Relaxed point defects in YLuS3 (Pnma)

Each is one defect in a periodic cell, named by the atoms that it adds and removes. Nearby atoms may have rearranged, and its site needn't be the most stable one. Unless it was free, the lattice is the bulk crystal's, which may come from another functional.

S in place of one Y atom (Lu12S37Y11, charge +4, atomic moments summing to 0.6 μB), loosely relaxed in r2SCAN+rVV10:
60
Lattice="7.1065 0 -6.4733 0 -9.7587 0 -7.1065 0 -12.9466" pbc="T T T"
S -2.259 -4.223 -17.186
S -2.263 -0.724 -17.226
S -0.452 -7.329 -17.143
Lu -0.019 -9.75 -16.196
Lu 0.027 -4.923 -16.166
Y -3.016 -7.259 -16.133
S 0.544 -2.446 -15.157
S 2.209 -6.332 -15.034
S 2.13 -8.441 -14.92
S -3.001 -2.389 -13.95
S -1.277 -8.973 -13.897
S -1.296 -5.768 -13.94
Y -6.444 -7.253 -13.202
S -0.231 -7.353 -13.071
Lu 3.571 -9.729 -12.899
Lu -3.629 -4.802 -12.945
Lu -3.685 -0.01 -12.949
Y -0.584 -2.409 -12.64
S -3.932 -7.289 -12.021
S 1.38 -4.149 -11.889
S 3.639 -7.318 -11.768
S 1.383 -0.793 -11.804
S -5.775 -4.144 -11.728
S -5.805 -0.771 -11.748
S -0.296 -7.325 -11.009
S -2.18 -4.055 -10.919
S -2.276 -0.553 -10.793
Y -4.142 -2.399 -10.064
Y 2.94 -2.529 -10.035
Lu 0.058 -4.789 -9.762
Lu 0.106 -0.161 -9.671
Y -2.693 -7.564 -9.64
Y 4.281 -7.285 -9.152
S 0.504 -2.485 -8.698
S 2.222 -8.959 -8.572
S 2.24 -5.594 -8.598
S -1.358 -5.83 -7.884
S -1.27 -9.115 -7.645
S -3.143 -2.452 -7.567
S 5.823 -8.991 -7.52
S 5.831 -5.519 -7.531
S 4.013 -2.425 -7.47
Y 0.657 -7.336 -6.788
Lu -3.517 -4.956 -6.548
Lu 3.502 -4.811 -6.458
Lu 3.531 -0.038 -6.468
Y 6.398 -2.487 -6.196
Y -0.69 -2.334 -6.217
S 3.099 -7.298 -5.6
S 1.283 -4.059 -5.347
S 1.313 -0.714 -5.301
S -2.185 -4.105 -4.532
S -2.239 -0.791 -4.381
S -0.609 -7.302 -4.306
Y 2.819 -2.445 -3.48
Lu -0.034 -4.82 -3.251
Lu -0.038 -0.011 -3.202
S 0.436 -2.418 -2.175
S 2.218 -8.929 -2.12
S 2.238 -5.564 -2.132

S in place of one Y atom (Lu12S37Y11, charge -2, atomic moments summing to 0.7 μB), relaxed in r2SCAN+rVV10:
60
Lattice="7.1065 0 -6.4733 0 -9.7587 0 -7.1065 0 -12.9466" pbc="T T T"
S -2.274 -4.271 -17.285
S -2.156 -0.872 -17.324
S -0.456 -7.318 -17.236
Lu 0.146 -9.618 -16.091
Lu 0.092 -4.957 -16.107
Y -2.925 -7.067 -16.022
S 0.382 -2.431 -15.196
S -1.656 -8.998 -14.329
S -1.359 -5.61 -14.084
S -3.136 -2.413 -13.946
S 0.03 -8.044 -13.735
Y -6.407 -7.09 -13.212
Lu 3.437 -9.672 -12.942
Lu -3.545 -4.852 -12.916
Lu 3.504 -4.917 -12.899
Lu -3.723 -0.034 -12.818
Y -0.656 -2.585 -12.676
S 3.098 -7.305 -11.992
S -3.957 -7.31 -11.927
S -5.916 -4.312 -11.925
S -5.865 -0.92 -11.769
S 1.292 -0.836 -11.819
S 1.359 -4.091 -11.692
S -2.125 -0.884 -10.996
S -2.196 -4.132 -10.846
S -0.42 -7.356 -10.43
Y 2.827 -2.333 -9.974
Y -4.177 -2.444 -9.787
Lu 0.01 -4.923 -9.654
Lu -0.022 -0.034 -9.723
Y 4.231 -7.445 -9.574
Y -2.816 -7.255 -9.373
S -4.449 -9.376 -8.935
S -4.614 -5.294 -8.789
S 2.284 -9.14 -8.589
S 2.26 -5.757 -8.587
S 0.434 -2.473 -8.647
S 5.755 -5.553 -7.667
S 5.83 -8.884 -7.563
S -1.242 -9.217 -7.473
S -1.303 -5.655 -7.507
S 3.973 -2.441 -7.47
S -3.126 -2.425 -7.341
Y 0.666 -7.417 -6.834
Lu 3.493 -4.886 -6.506
Lu 3.634 -0.01 -6.435
Y 6.372 -2.57 -6.198
Y -0.709 -2.235 -6.19
S 3.083 -7.319 -5.515
S 1.305 -4.01 -5.366
S 1.384 -0.697 -5.259
S -2.248 -3.962 -4.387
S -0.374 -7.26 -4.255
S -2.288 -0.578 -4.289
Y 2.887 -2.494 -3.499
Lu -0.054 -4.802 -3.31
Lu 0.034 -9.681 -3.175
S 0.424 -2.373 -2.236
S 2.22 -5.458 -2.14
S 2.249 -8.839 -2.048

S in place of one Y atom (Lu12S37Y11, charge -4, atomic moments summing to 0.7 μB), relaxed in r2SCAN+rVV10:
60
Lattice="7.1065 0 -6.4733 0 -9.7587 0 -7.1065 0 -12.9466" pbc="T T T"
S -2.257 -3.951 -17.341
S -2.223 -0.587 -17.265
S -0.472 -7.161 -17.237
Lu -0.011 -4.784 -16.165
Lu 0.295 -9.435 -16.002
Y -2.837 -7.369 -15.863
S 0.384 -2.26 -15.28
S 1.739 -7.94 -14.354
S -1.48 -8.916 -14.163
S -1.364 -5.461 -14.105
S -3.193 -2.438 -13.988
Y -6.444 -7.481 -13.217
Lu 3.318 -9.597 -13.03
Lu -3.629 -4.856 -12.994
Lu -3.522 -0.023 -12.944
Lu 3.462 -5.007 -12.834
Y -0.655 -2.709 -12.814
S -4.027 -7.285 -11.995
S -6.003 -0.375 -11.989
S -5.822 -3.885 -11.839
S 1.263 -0.887 -11.776
S 3.235 -7.315 -11.7
S 1.315 -4.171 -11.66
S -2.079 -1.136 -11.092
S -2.24 -4.314 -10.862
S 4.732 -0.643 -10.787
S -0.604 -7.446 -10.431
Y 2.774 -2.381 -9.989
Y -4.135 -2.576 -9.82
Lu -0.13 -0.094 -9.705
Lu -0.05 -5.032 -9.647
Y -3.102 -7.108 -9.462
S -4.096 -9.652 -9.288
Y 4.215 -7.406 -9.346
S -4.703 -5.053 -8.77
S 2.186 -9.114 -8.555
S 0.373 -2.553 -8.634
S 2.186 -5.738 -8.464
S 5.732 -9.079 -7.583
S 5.746 -5.706 -7.581
S -1.378 -5.726 -7.485
S 3.94 -2.423 -7.459
S -1.226 -9.351 -7.358
S -3.227 -2.465 -7.269
Y 0.616 -7.474 -6.752
Lu 3.513 -9.737 -6.411
Lu 3.51 -4.845 -6.423
Y -0.814 -2.283 -6.189
Y 6.362 -2.218 -6.152
S 3.068 -7.293 -5.445
S 1.301 -3.982 -5.255
S 1.281 -0.691 -5.319
S -2.273 -4.039 -4.326
S -0.411 -7.306 -4.181
Y 2.853 -2.251 -3.492
Lu -0.05 -4.853 -3.205
Lu -0.087 -0.002 -3.246
S 2.225 -9.098 -2.167
S 0.382 -2.417 -2.208
S 2.149 -5.759 -2.072

Lu in place of one S atom (Lu13S35Y12, charge +1, atomic moments summing to 1.2 μB), loosely relaxed in r2SCAN+rVV10:
60
Lattice="7.1065 0 -6.4733 0 -9.7587 0 -7.1065 0 -12.9466" pbc="T T T"
S -2.18 -4.254 -17.307
S -0.272 -7.605 -17.083
Lu 0.032 -5.079 -16.155
Y -2.866 -7.417 -15.925
Lu -0.284 -0.495 -15.932
S 2.223 -6.034 -15.002
S 0.471 -2.744 -14.987
S -1.341 -5.882 -14.098
S -3.079 -2.501 -13.984
S -1.386 -9.176 -13.932
Y -6.403 -7.311 -13.263
Y 0.689 -7.577 -13.144
Lu -3.509 -4.891 -12.994
Lu -3.678 -0.155 -13.003
Lu 3.493 -4.898 -12.872
Y -0.721 -2.283 -12.552
S -3.89 -7.339 -12.002
S 3.163 -7.316 -11.948
S 1.226 -0.493 -11.902
S -5.792 -4.227 -11.8
S 1.395 -3.831 -11.758
S -5.824 -0.789 -11.609
S -2.172 -4.124 -10.837
S -0.134 -7.145 -10.659
S -2.43 -0.64 -10.737
Y 2.904 -2.159 -9.988
Lu -4.885 -8.537 -9.894
Y -4.286 -2.5 -9.928
Lu -0.084 -9.611 -9.699
Lu 0.205 -4.675 -9.659
Y -2.428 -6.655 -9.561
Y 4.25 -7.423 -9.477
S 0.437 -2.259 -8.718
S 2.255 -9.075 -8.612
S 2.297 -5.705 -8.558
S -1.413 -8.631 -7.712
S 5.82 -9.085 -7.565
S 5.82 -5.71 -7.604
S -1.182 -5.273 -7.484
S 3.998 -2.496 -7.49
S -3.153 -2.443 -7.484
Lu -3.594 -9.707 -6.724
Y 0.692 -7.17 -6.694
Lu 3.604 -4.945 -6.48
Lu 3.501 -0.07 -6.482
Y -0.727 -2.58 -6.238
Y 6.4 -2.511 -6.201
S 3.155 -7.392 -5.466
S 1.312 -4.27 -5.377
S 1.309 -0.931 -5.315
S -2.246 -0.634 -4.55
S 4.752 -0.899 -4.368
S -2.286 -4.059 -4.317
S -0.4 -7.349 -4.21
Y 2.815 -2.665 -3.525
Lu -0.027 -0.077 -3.261
Lu -0.049 -4.907 -3.248
S 2.282 -5.611 -2.164
S 0.442 -2.485 -2.196
S 2.176 -8.97 -2.084

Lu in place of one S atom (Lu13S35Y12, charge +3), loosely relaxed in r2SCAN+rVV10:
60
Lattice="7.1065 0 -6.4733 0 -9.7587 0 -7.1065 0 -12.9466" pbc="T T T"
S -0.401 -7.54 -17.164
S -2.266 -4.369 -17.244
Lu -0.019 -5.008 -16.113
Y -2.921 -7.238 -15.923
Lu -0.44 -0.604 -15.91
S 2.201 -6.015 -15.039
S 0.557 -2.719 -14.946
S -1.42 -9.048 -14.013
S -1.303 -5.792 -14.007
S -3.03 -2.479 -13.989
Y -6.429 -7.236 -13.369
Y 0.654 -7.555 -13.085
Lu -3.645 -0.143 -12.999
Lu -3.5 -4.85 -12.949
Lu 3.491 -4.827 -12.849
Y -0.707 -2.373 -12.505
S 3.158 -7.284 -11.999
S 1.196 -0.475 -11.979
S -3.879 -7.353 -11.95
S -5.763 -4.203 -11.732
S 1.391 -3.858 -11.714
S -5.803 -0.744 -11.482
S -2.33 -0.719 -10.789
S -2.202 -4.218 -10.738
S -0.22 -7.159 -10.636
Lu -5.194 -8.32 -10.035
Y 2.913 -2.116 -9.956
Y -4.209 -2.517 -9.934
Lu -0.037 -9.648 -9.72
Lu 0.219 -4.697 -9.609
Y 4.251 -7.436 -9.498
Y -2.405 -6.805 -9.318
S 2.333 -9.187 -8.714
S 0.437 -2.283 -8.721
S 2.268 -5.811 -8.539
S -1.339 -8.73 -7.672
S 5.793 -8.981 -7.591
S 5.849 -5.53 -7.533
S 3.974 -2.529 -7.496
S -3.149 -2.401 -7.491
S -1.193 -5.31 -7.448
Lu -3.577 -9.678 -6.667
Y 0.678 -7.199 -6.609
Lu 3.542 -4.972 -6.478
Lu 3.514 -0.087 -6.525
Y 6.365 -2.681 -6.256
Y -0.696 -2.52 -6.239
S 3.144 -7.423 -5.475
S 1.291 -4.239 -5.369
S 1.306 -0.866 -5.32
S -2.224 -0.596 -4.555
S 4.778 -1.048 -4.484
S -2.295 -4.002 -4.331
S -0.387 -7.285 -4.141
Y 2.799 -2.668 -3.533
Lu -0.083 -4.825 -3.245
Lu -0.003 -0.028 -3.24
S 0.465 -2.42 -2.175
S 2.209 -8.917 -2.074
S 2.248 -5.524 -2.11

Lu in place of one S atom (Lu13S35Y12, charge +5), relaxed in r2SCAN+rVV10:
60
Lattice="7.1065 0 -6.4733 0 -9.7587 0 -7.1065 0 -12.9466" pbc="T T T"
S -2.201 -4.403 -17.165
S -0.307 -7.499 -17.129
Lu 0.099 -4.898 -16.077
Lu -0.537 -0.44 -16.096
Y -2.842 -7.108 -15.928
S 0.678 -2.473 -15.101
S 2.13 -6.151 -14.896
S -1.364 -8.8 -14.16
S -2.985 -2.445 -14.164
S -1.192 -5.502 -13.885
Y -6.409 -7.387 -13.351
Lu -3.522 -0.125 -13.151
Lu -3.541 -4.732 -12.994
Y 0.537 -7.351 -12.799
Lu 3.526 -4.98 -12.831
Y -0.606 -2.62 -12.752
Lu 3.491 -0.092 -12.795
S -3.835 -7.3 -11.973
S 1.076 -0.446 -12.029
S 3.138 -7.407 -11.903
S 1.405 -4.037 -11.706
S -5.629 -4.045 -11.63
S -5.697 -0.616 -11.512
S -2.073 -0.97 -11.221
S -2.148 -4.153 -10.789
S -0.169 -7.179 -10.312
Lu -5.049 -8.314 -10.053
Y -4.001 -2.338 -9.928
Y 2.994 -2.547 -9.819
Lu -0.186 -9.741 -9.746
Y -2.524 -6.492 -9.564
Lu 0.194 -4.621 -9.521
Y 4.228 -7.362 -9.421
S -2.905 -9.062 -8.699
S 2.398 -5.51 -8.578
S 0.482 -2.244 -8.597
S 2.051 -8.889 -8.496
S 5.759 -9.01 -7.633
S 5.971 -5.554 -7.455
S -1.21 -5.466 -7.447
S -3.12 -2.523 -7.394
S 4.044 -2.537 -7.422
Y 0.895 -7.047 -6.589
Lu 3.457 -0.086 -6.56
Lu 3.693 -4.966 -6.421
Y 6.479 -2.68 -6.288
Y -0.687 -2.687 -6.12
S 3.269 -7.418 -5.465
S 1.337 -4.391 -5.378
S 1.295 -0.965 -5.326
S 4.763 -1.115 -4.58
S -2.222 -0.868 -4.378
S -0.45 -7.385 -4.264
S -2.26 -4.284 -4.276
Y 2.789 -2.695 -3.588
Lu 0.032 -0.049 -3.251
Lu -0.008 -4.968 -3.215
S 2.251 -8.897 -2.16
S 0.458 -2.486 -2.237
S 2.264 -5.562 -2.07

Lu in place of one S atom (Lu13S35Y12, charge -1, atomic moments summing to 1.1 μB), loosely relaxed in r2SCAN+rVV10:
60
Lattice="7.1065 0 -6.4733 0 -9.7587 0 -7.1065 0 -12.9466" pbc="T T T"
S -2.164 -4.097 -17.33
S -2.38 -0.732 -17.217
S -0.3 -7.599 -17.121
Lu -0.012 -5.108 -16.184
Y -2.859 -7.562 -15.907
Lu -0.223 -0.505 -15.824
S 2.196 -6.005 -15.037
S 0.465 -2.808 -14.939
S -1.366 -5.95 -14.139
S -3.118 -2.5 -13.943
S -1.407 -9.232 -13.842
Y -6.347 -7.24 -13.25
Y 0.685 -7.601 -13.191
Lu -3.485 -4.935 -12.987
Lu 3.464 -4.89 -12.906
Lu -3.72 -0.142 -12.921
Y -0.744 -2.251 -12.542
S 3.161 -7.314 -11.974
S -3.864 -7.324 -11.946
S 1.259 -0.505 -11.882
S -5.81 -4.25 -11.832
S 1.379 -3.834 -11.747
S -5.837 -0.805 -11.518
S -2.182 -4.123 -10.831
S -0.137 -7.156 -10.68
S -2.464 -0.628 -10.658
Y 2.889 -2.162 -10.013
Lu -4.958 -8.504 -9.905
Y -4.324 -2.542 -9.924
Lu -0.076 -9.599 -9.706
Lu 0.157 -4.689 -9.662
Y 4.24 -7.347 -9.488
Y -2.449 -6.696 -9.539
S 0.445 -2.253 -8.708
S 2.276 -9.032 -8.605
S 2.299 -5.648 -8.545
S -1.321 -8.641 -7.659
S 5.78 -5.719 -7.602
S 5.819 -9.06 -7.547
S -1.193 -5.256 -7.464
S -3.163 -2.446 -7.485
S 4.005 -2.449 -7.471
Lu -3.623 -9.667 -6.874
Y 0.713 -7.127 -6.7
Lu 3.609 -4.895 -6.455
Lu 3.51 -0.033 -6.461
Y -0.744 -2.581 -6.238
Y 6.423 -2.404 -6.161
S 3.142 -7.35 -5.445
S 1.302 -4.236 -5.357
S 1.308 -0.906 -5.295
S -2.262 -0.64 -4.616
S -2.305 -4.084 -4.311
S -0.397 -7.345 -4.205
Y 2.817 -2.586 -3.493
Lu -0.083 -0.073 -3.26
Lu -0.036 -4.911 -3.216
S 2.301 -5.618 -2.187
S 0.422 -2.483 -2.19
S 2.134 -9.01 -2.039

Lu in place of one S atom (Lu13S35Y12, charge -3), loosely relaxed in r2SCAN+rVV10:
60
Lattice="7.1065 0 -6.4733 0 -9.7587 0 -7.1065 0 -12.9466" pbc="T T T"
S -2.173 -4.141 -17.336
S -2.362 -0.775 -17.206
S -0.308 -7.605 -17.119
Lu -0.005 -5.117 -16.17
Y -2.843 -7.585 -15.912
Lu -0.142 -0.477 -15.831
S 2.202 -5.964 -15.04
S 0.415 -2.818 -14.938
S -1.384 -5.976 -14.147
S -1.39 -9.25 -13.854
S -3.166 -2.474 -13.908
Y 0.713 -7.584 -13.207
Y -6.305 -7.186 -13.23
Lu -3.476 -4.93 -12.986
Lu 3.444 -4.867 -12.906
Lu -3.706 -0.091 -12.895
Y -0.776 -2.185 -12.546
S 3.193 -7.309 -11.994
S -3.827 -7.296 -11.924
S -5.848 -4.297 -11.867
S 1.283 -0.488 -11.884
S 1.367 -3.806 -11.737
S -5.826 -0.836 -11.551
S -2.191 -4.089 -10.847
S -0.155 -7.163 -10.698
S -2.488 -0.574 -10.601
Y 2.877 -2.114 -10.049
Lu -4.95 -8.519 -9.922
Y -4.364 -2.537 -9.917
Lu -0.072 -9.59 -9.709
Lu 0.108 -4.7 -9.684
Y 4.238 -7.366 -9.49
Y -2.432 -6.779 -9.452
S 0.439 -2.265 -8.701
S 2.302 -9.079 -8.618
S 2.267 -5.677 -8.556
S -1.258 -8.679 -7.6
S 5.755 -5.756 -7.628
S 5.822 -9.058 -7.543
S -1.211 -5.268 -7.454
S -3.17 -2.451 -7.487
S 4.006 -2.454 -7.506
Lu -3.661 -9.662 -7.011
Y 0.716 -7.094 -6.678
Lu 3.606 -4.89 -6.488
Lu 3.523 -0.056 -6.445
Y -0.766 -2.568 -6.223
Y 6.413 -2.397 -6.11
S 3.146 -7.355 -5.448
S 1.293 -4.254 -5.374
S 1.333 -0.937 -5.264
S -2.243 -0.629 -4.641
S -2.307 -4.071 -4.305
S -0.391 -7.341 -4.199
Y 2.826 -2.649 -3.464
Lu -0.036 -4.907 -3.205
Lu -0.08 -0.078 -3.25
S 2.324 -5.571 -2.219
S 0.415 -2.476 -2.171
S 2.13 -8.976 -2.024

Lu in place of one S atom (Lu13S35Y12, charge +2, atomic moments summing to 0.7 μB), loosely relaxed in r2SCAN+rVV10:
60
Lattice="7.1065 0 -6.4733 0 -9.7587 0 -7.1065 0 -12.9466" pbc="T T T"
S -2.245 -4.358 -17.235
S -0.317 -7.566 -17.117
Lu 0.011 -5.045 -16.11
Y -2.893 -7.262 -15.915
Lu -0.372 -0.542 -15.916
S 2.2 -6.045 -14.986
S 0.526 -2.72 -14.963
S -1.454 -9.036 -14.027
S -1.3 -5.784 -14.008
S -3.036 -2.482 -13.99
Y -6.419 -7.252 -13.325
Y 0.648 -7.575 -13.112
Lu -3.511 -4.86 -12.963
Lu -3.664 -0.146 -13.021
Lu 3.497 -4.873 -12.864
Y -0.697 -2.377 -12.512
S -3.895 -7.333 -11.986
S 3.144 -7.308 -11.965
S 1.192 -0.491 -11.955
S -5.758 -4.206 -11.726
S 1.409 -3.855 -11.71
S -5.806 -0.753 -11.536
S -2.188 -4.155 -10.78
S -2.375 -0.687 -10.792
S -0.146 -7.16 -10.643
Y 2.9 -2.125 -9.96
Lu -5.035 -8.393 -9.949
Y -4.241 -2.489 -9.934
Lu -0.069 -9.629 -9.714
Lu 0.214 -4.706 -9.611
Y 4.236 -7.434 -9.488
Y -2.433 -6.688 -9.511
S 2.307 -9.173 -8.684
S 0.425 -2.275 -8.724
S 2.279 -5.787 -8.524
S -1.391 -8.658 -7.709
S 5.784 -8.987 -7.589
S 5.859 -5.542 -7.513
S 3.977 -2.532 -7.479
S -3.166 -2.414 -7.488
S -1.191 -5.277 -7.449
Lu -3.58 -9.674 -6.691
Y 0.658 -7.185 -6.63
Lu 3.553 -4.982 -6.453
Lu 3.509 -0.093 -6.504
Y 6.374 -2.656 -6.225
Y -0.715 -2.56 -6.247
S 3.132 -7.429 -5.458
S 1.293 -4.248 -5.356
S 1.296 -0.892 -5.314
S -2.237 -0.615 -4.566
S 4.787 -1.024 -4.447
S -2.306 -4.027 -4.313
S -0.403 -7.297 -4.153
Y 2.803 -2.67 -3.519
Lu -0.086 -4.842 -3.234
Lu -0.023 -0.038 -3.244
S 0.453 -2.431 -2.171
S 2.186 -8.914 -2.092
S 2.253 -5.534 -2.126

Lu in place of one S atom (Lu13S35Y12, charge +4, atomic moments summing to 0.4 μB), loosely relaxed in r2SCAN+rVV10:
60
Lattice="7.1065 0 -6.4733 0 -9.7587 0 -7.1065 0 -12.9466" pbc="T T T"
S -2.176 -4.312 -17.227
S -0.285 -7.526 -17.085
Lu 0.078 -4.957 -16.126
Y -2.845 -7.193 -15.908
Lu -0.457 -0.458 -15.916
S 0.656 -2.591 -15.056
S 2.188 -6.075 -14.936
S -1.477 -8.854 -14.064
S -2.992 -2.466 -14.131
S -1.206 -5.577 -13.94
Y -6.411 -7.364 -13.302
Lu -3.611 -0.173 -13.082
Y 0.566 -7.458 -12.958
Lu -3.53 -4.789 -13.011
Lu 3.416 -0.086 -12.914
Lu 3.551 -4.978 -12.829
Y -0.623 -2.611 -12.684
S -3.858 -7.314 -11.962
S 3.127 -7.406 -11.92
S 1.105 -0.553 -11.888
S -5.681 -4.087 -11.71
S 1.449 -3.991 -11.701
S -5.723 -0.661 -11.445
S -2.146 -0.987 -11.146
S -2.118 -4.154 -10.835
S -0.146 -7.175 -10.448
Y -4.08 -2.467 -9.969
Lu -5 -8.35 -9.94
Y 2.933 -2.337 -9.91
Lu -0.237 -9.703 -9.698
Y -2.479 -6.481 -9.626
Lu 0.248 -4.655 -9.552
Y 4.231 -7.42 -9.429
S -2.687 -8.925 -8.629
S 2.388 -5.603 -8.557
S 0.448 -2.26 -8.617
S 2.064 -8.949 -8.501
S 5.789 -9.058 -7.608
S 5.912 -5.636 -7.523
S -1.185 -5.467 -7.477
S -3.122 -2.516 -7.453
S 4.045 -2.495 -7.473
Y 0.906 -7.061 -6.581
Lu 3.687 -4.92 -6.452
Lu 3.478 -0.074 -6.523
Y -0.695 -2.66 -6.152
Y 6.455 -2.533 -6.236
S 3.281 -7.387 -5.461
S 1.341 -4.349 -5.373
S 1.299 -0.945 -5.331
S 4.785 -0.981 -4.487
S -2.219 -0.751 -4.482
S -0.443 -7.365 -4.256
S -2.264 -4.157 -4.286
Y 2.814 -2.652 -3.578
Lu 0.027 -0.05 -3.258
Lu -0.025 -4.932 -3.219
S 0.471 -2.473 -2.211
S 2.22 -8.915 -2.12
S 2.265 -5.591 -2.093

Lu in place of one S atom (Lu13S35Y12, charge -2, atomic moments summing to 0.6 μB), relaxed in r2SCAN+rVV10:
60
Lattice="7.1065 0 -6.4733 0 -9.7587 0 -7.1065 0 -12.9466" pbc="T T T"
S -2.166 -4.114 -17.336
S -2.366 -0.744 -17.197
S -0.293 -7.609 -17.113
Lu -0.007 -5.103 -16.176
Y -2.839 -7.616 -15.911
Lu -0.144 -0.482 -15.825
S 2.201 -6.004 -15.029
S 0.446 -2.818 -14.933
S -1.392 -5.967 -14.156
S -1.392 -9.242 -13.854
S -3.14 -2.49 -13.941
Y 0.682 -7.569 -13.186
Y -6.33 -7.232 -13.232
Lu -3.489 -4.928 -12.987
Lu 3.454 -4.879 -12.903
Lu -3.705 -0.125 -12.914
Y -0.767 -2.213 -12.551
S 3.174 -7.315 -11.989
S -3.852 -7.316 -11.947
S 1.258 -0.49 -11.883
S -5.834 -4.267 -11.846
S 1.378 -3.806 -11.736
S -5.82 -0.814 -11.549
S -2.174 -4.117 -10.845
S -0.131 -7.148 -10.67
S -2.468 -0.605 -10.637
Y 2.882 -2.11 -10.024
Lu -4.931 -8.533 -9.906
Y -4.34 -2.527 -9.911
Lu -0.08 -9.593 -9.707
Lu 0.146 -4.674 -9.664
Y 4.234 -7.387 -9.5
Y -2.443 -6.707 -9.535
S 0.444 -2.252 -8.688
S 2.291 -9.074 -8.614
S 2.286 -5.676 -8.547
S -1.308 -8.659 -7.641
S 5.771 -5.753 -7.621
S 5.827 -9.074 -7.532
S -1.201 -5.27 -7.463
S -3.159 -2.457 -7.484
S 4.005 -2.449 -7.493
Lu -3.669 -9.682 -6.961
Y 0.703 -7.133 -6.697
Lu 3.611 -4.89 -6.475
Lu 3.517 -0.042 -6.441
Y -0.771 -2.565 -6.218
Y 6.414 -2.375 -6.123
S 3.141 -7.348 -5.442
S 1.298 -4.24 -5.368
S 1.316 -0.915 -5.28
S -2.258 -0.61 -4.625
S -2.307 -4.07 -4.303
S -0.397 -7.338 -4.205
Y 2.819 -2.614 -3.482
Lu -0.086 -0.077 -3.253
Lu -0.037 -4.902 -3.213
S 2.307 -5.603 -2.204
S 0.415 -2.476 -2.178
S 2.126 -9 -2.03

Y in place of one S atom (Lu12S35Y13, charge +1, atomic moments summing to 1.3 μB), loosely relaxed in r2SCAN+rVV10:
60
Lattice="7.1065 0 -6.4733 0 -9.7587 0 -7.1065 0 -12.9466" pbc="T T T"
S -2.207 -4.346 -17.284
S -0.269 -7.613 -17.089
Lu 0.042 -5.091 -16.137
Lu -0.302 -0.456 -15.98
Y -2.856 -7.33 -15.941
S 2.246 -6.049 -14.98
S 0.466 -2.72 -15.025
S -1.318 -5.863 -14.068
S -1.384 -9.172 -13.95
S -3.083 -2.494 -14.007
Y -6.396 -7.274 -13.235
Y 0.685 -7.594 -13.126
Lu -3.499 -4.876 -13.004
Lu -3.68 -0.146 -13.033
Lu 3.503 -4.911 -12.858
Y -0.715 -2.269 -12.592
S -3.874 -7.326 -12.022
S 3.158 -7.327 -11.917
S 1.219 -0.493 -11.882
S -5.788 -4.271 -11.792
S 1.402 -3.817 -11.766
S -5.819 -0.829 -11.636
S -2.15 -4.089 -10.863
S -2.425 -0.656 -10.77
S -0.112 -7.134 -10.64
Y 2.894 -2.176 -9.961
Y -4.786 -8.595 -9.852
Y -4.274 -2.512 -9.922
Lu -0.107 -9.614 -9.695
Lu 0.216 -4.646 -9.66
Y -2.409 -6.566 -9.621
Y 4.252 -7.424 -9.453
S 0.434 -2.247 -8.684
S 2.233 -9.069 -8.597
S 2.294 -5.704 -8.567
S -1.514 -8.597 -7.776
S 5.813 -9.044 -7.563
S 5.823 -5.669 -7.579
S -1.178 -5.264 -7.491
S 3.997 -2.519 -7.482
S -3.156 -2.45 -7.474
Y 0.671 -7.183 -6.721
Lu -3.589 -9.734 -6.642
Lu 3.575 -4.969 -6.476
Lu 3.507 -0.085 -6.479
Y -0.733 -2.58 -6.216
Y 6.406 -2.587 -6.21
S 3.13 -7.412 -5.466
S 1.293 -4.282 -5.382
S 1.302 -0.933 -5.307
S -2.242 -0.648 -4.502
S 4.765 -0.993 -4.405
S -2.293 -4.061 -4.304
S -0.416 -7.348 -4.233
Y 2.806 -2.707 -3.526
Lu -0.059 -4.917 -3.249
Lu -0.006 -0.057 -3.241
S 2.287 -5.556 -2.181
S 0.435 -2.482 -2.2
S 2.185 -8.906 -2.096

Y in place of one S atom (Lu12S35Y13, charge +3, atomic moments summing to 1.2 μB), loosely relaxed in r2SCAN+rVV10:
60
Lattice="7.1065 0 -6.4733 0 -9.7587 0 -7.1065 0 -12.9466" pbc="T T T"
S -2.147 -4.338 -17.291
S -0.163 -7.634 -17.003
Lu 0.065 -5.061 -16.126
Lu -0.342 -0.43 -16.037
Y -2.83 -7.328 -15.943
S 0.545 -2.658 -15.067
S 2.245 -6.079 -14.953
S -1.298 -5.819 -14.06
S -3.051 -2.488 -14.056
S -1.365 -9.14 -13.972
Y -6.407 -7.334 -13.191
Lu -3.509 -4.855 -13.066
Lu -3.662 -0.165 -13.075
Y 0.621 -7.517 -13.032
Lu 3.518 -4.89 -12.862
Lu 3.502 -9.735 -12.843
Y -0.685 -2.279 -12.647
S -3.856 -7.316 -12.001
S 3.105 -7.288 -11.871
S -5.765 -4.273 -11.804
S 1.41 -3.812 -11.794
S 1.133 -0.429 -11.844
S -5.751 -0.827 -11.575
S -2.09 -4.055 -10.946
S -2.438 -0.763 -10.835
S -0.133 -7.115 -10.555
Y -4.229 -2.645 -10.023
Y 2.918 -2.302 -9.894
Y -4.573 -8.642 -9.793
Y -2.475 -6.406 -9.724
Lu 0.263 -4.633 -9.668
Lu -0.215 -9.597 -9.644
Y 4.237 -7.51 -9.417
S 0.426 -2.228 -8.7
S 2.373 -5.613 -8.612
S 2.069 -8.96 -8.457
S -2.118 -8.578 -8.135
S 5.837 -5.763 -7.613
S 5.83 -9.136 -7.521
S -1.197 -5.259 -7.548
S -3.171 -2.369 -7.515
S 4.008 -2.505 -7.445
Y 0.764 -7.033 -6.67
Lu 3.66 -4.956 -6.489
Lu 3.463 -0.079 -6.453
Y -0.699 -2.649 -6.25
Y 6.43 -2.517 -6.225
S 3.173 -7.393 -5.465
S 1.304 -4.375 -5.423
S 1.292 -1.015 -5.29
S 4.732 -0.987 -4.388
S -0.459 -7.397 -4.285
S -2.248 -4.052 -4.343
S -2.279 -0.641 -4.335
Y 2.806 -2.769 -3.545
Lu -0.055 -4.971 -3.257
Lu 0.043 -0.08 -3.217
S 2.298 -5.583 -2.202
S 0.452 -2.523 -2.203
S 2.193 -8.883 -2.086
